Relaxed surfaces of CsAlTe2 (I-42d)

Miller indices refer to the conventional cell with roughly a = 8.1 Å, c = 9.2 Å. A slab's termination, or an adsorbate's site, needn't be the most stable one. Unless it was free, the lattice is the bulk crystal's, which may come from another functional.

A (110) slab (6 Al, 6 Cs and 12 Te atoms), relaxed in r2SCAN+rVV10:
24
Lattice="7.4041 0 0 -1.7534 7.1935 0 0 0 32.186" pbc="T T F"
Te -0.513 2.343 8.008
Cs 3.135 3.41 8.491
Te 0.718 6.527 9.449
Al 0.16 0.503 9.467
Te 4.361 6.609 11.283
Cs 6.433 3.576 11.685
Al 1.824 7.153 11.741
Te 2.527 2.314 12.271
Te 1.535 5.843 13.997
Al 2.672 3.558 14.611
Cs 7.283 0.009 14.736
Te 5.179 3.072 15.264
Te 1.477 3.072 16.921
Cs 3.581 0.009 17.45
Al 6.374 3.558 17.575
Te 5.237 5.843 18.189
Te 6.229 2.314 19.915
Al 5.526 7.153 20.445
Cs 2.731 3.576 20.501
Te 0.659 6.609 20.903
Al 3.862 0.503 22.719
Te 4.42 6.527 22.737
Cs -0.567 3.41 23.695
Te 3.189 2.343 24.178

A (101) slab (6 Al, 6 Cs and 12 Te atoms), relaxed in r2SCAN+rVV10 with the first 11 atoms held:
24
Lattice="7.4041 0 0 2.8254 6.8438 0 0 0 33.3182" pbc="T T F"
Al 0.877 0.587 12.78
Te 6.206 6.629 12.888
Cs 4.579 3.063 14.31
Te 8.066 1.856 15.075
Cs 8.281 5.54 15.84
Te 4.364 5.396 17.262
Al 1.753 1.173 17.37
Te 4.258 1.435 18.135
Al 5.455 3.65 18.9
Te 7.96 2.849 19.008
Cs 9.157 6.127 20.43
Cs 3.045 6.556 8.493
Te 6.795 5.534 8.659
Cs 3.705 2.339 9.885
Te 7.245 2.368 11.117
Al 7.403 5.069 11.105
Te 2.477 5.214 12.078
Te 5.232 4.846 21.234
Cs 2.752 1.697 21.868
Al 6.386 4.249 23.548
Te 6.027 1.594 23.66
Te 8.936 4.289 24.159
Al 2.863 6.441 24.389
Te 5.3 6.137 25.063

A (211) slab (8 Al, 8 Cs and 16 Te atoms), relaxed in r2SCAN+rVV10 with the first 11 atoms held:
32
Lattice="7.4041 0 0 1.072 12.261 0 0 0 29.9838" pbc="T T F"
Te 2.61 6.479 12.766
Te 6.206 3.399 13.008
Al 3.702 4.147 13.314
Al 2.825 8.695 14.168
Cs 0.877 0.982 15.022
Te 5.33 8.54 14.962
Te 3.487 4.102 15.937
Cs 7.404 5.53 15.876
Te 4.364 0.148 16.182
Te 1.628 9.329 16.424
Al 6.527 10.078 16.73
Cs 3.687 1.44 8.11
Te 6.737 4.627 8.805
Cs 2.997 6.035 9.012
Te 4.277 9.945 9.134
Te 7.212 0.64 9.318
Al 2.35 11.012 10.25
Al 7.373 3.011 10.661
Te 2.474 2.635 11.538
Cs 6.407 7.332 11.506
Cs 5.637 11.87 12.401
Te 1.623 10.438 12.627
Al 4.582 2.356 17.565
Te 7.111 2.024 18.26
Cs 3.866 6.967 18.515
Al 1.189 3.773 19.327
Te 6.364 9.95 19.351
Te 7.198 5.856 19.62
Cs 2.972 11.62 19.67
Te 3.563 3.08 19.902
Al 8.048 8.224 20.301
Te 2.571 8.564 21.715

A (312) slab (10 Al, 10 Cs and 20 Te atoms), relaxed in r2SCAN+rVV10 with the first 11 atoms held:
40
Lattice="7.4041 0 0 -3.5068 18.5093 0 0 0 27.2087" pbc="T T F"
Te -2.845 17.985 11.744
Te 5.33 10.116 12.23
Te -1.968 14.144 12.716
Te 1.628 11.162 13.522
Cs 0.877 2.699 13.684
Cs 0 7.326 13.684
Al -0.877 11.954 13.684
Al -1.753 16.581 13.684
Te 3.487 5.934 14.007
Te 0.751 16.575 14.493
Te 4.364 2.093 14.979
Te 6.921 1.229 8.279
Te -0.402 16.7 8.35
Cs -0.819 8.445 9.042
Cs -1.648 12.983 9.072
Te 2.115 11.482 9.209
Al -2.203 18.068 9.265
Al 0.188 3.204 9.73
Te 2.691 3.444 10.063
Te 2.673 7.687 10.368
Te 6.278 4.998 10.984
Al 2.826 10.241 11.313
Cs 1.804 14.693 11.277
Cs 4.51 0.479 11.414
Al 3.646 5.507 11.404
Cs 2.955 13.982 15.797
Te -2.945 17.624 15.778
Al 4.567 4.486 15.928
Cs 3.832 9.2 16.077
Al 1.881 18.387 16.12
Te -1.196 12.223 16.286
Te -0.298 4.314 16.713
Te -0.126 8.379 17.329
Al 1.203 6.214 17.414
Al 0.631 10.864 17.488
Te 3.562 5.612 18.115
Cs -0.501 15.431 18.258
Cs 1.886 1.639 18.397
Te 1.758 18.355 18.635
Te 2.436 11.8 18.803
